Relaxed structures from a DFT study of a free-standing (112) film of 8 cation layers cut from tetragonal (P42/nmc) ZrO2; indexed on a 3.6 × 3.6 × 5.2 Å cell, in-plane lattice relaxed, with areas as cut, bare

They can include metastable forms, forms that only their symmetry keeps from distorting, and reference structures, such as a clean host or a free molecule. Many lattices were held, and may come from another functional. Learned potentials proposed many of the starting structures, and made any amorphous part.

A film (32 O and 16 Zr atoms), relaxed in r2SCAN+rVV10 with the lattice free:
48
Lattice="5.2149 -0.0248 0 -0.0332 6.738 0 0 0 28.8" pbc="T T F"
O 3.516 5.389 7.016
O 1.448 2.01 7.5
O 3.946 2.072 7.652
Zr 2.755 0.3 7.877
Zr 2.699 3.765 7.869
O 1.27 5.461 7.985
Zr 0.138 2.039 9.135
O 4.171 0.131 9.388
O 4.157 3.93 9.471
O 1.563 3.515 9.644
O 1.612 0.614 9.758
Zr 0.49 5.451 9.82
O 4.531 1.957 11.206
O 1.993 5.363 11.233
Zr 3.2 3.745 11.388
Zr 2.999 0.408 11.541
O 4.512 5.576 11.655
O 2.013 2.204 11.92
O 1.501 0.166 13.218
Zr 0.404 2.148 13.193
O 4.174 3.619 13.203
O 4.062 0.599 13.527
O 1.432 4.013 13.676
Zr 5.175 5.427 13.701
Zr 2.614 0.498 15.098
O 1.143 1.937 15.121
O 3.727 5.326 15.271
O 3.615 2.306 15.597
Zr 2.17 3.801 15.605
O 1.073 5.784 15.58
O 0.56 3.746 16.877
O 3.276 0.349 17.144
Zr 4.789 5.517 17.258
Zr 4.587 2.183 17.412
O 0.58 0.589 17.565
O 3.257 3.97 17.593
Zr 2.082 0.499 18.979
O 0.961 5.337 19.041
O 1.009 2.437 19.156
O 3.629 1.997 19.329
O 3.616 5.796 19.412
Zr 2.435 3.913 19.665
O 1.303 0.49 20.814
Zr 5.087 2.164 20.93
Zr 5.032 5.628 20.924
O 3.841 3.856 21.148
O 1.124 3.943 21.3
O 4.272 0.54 21.784
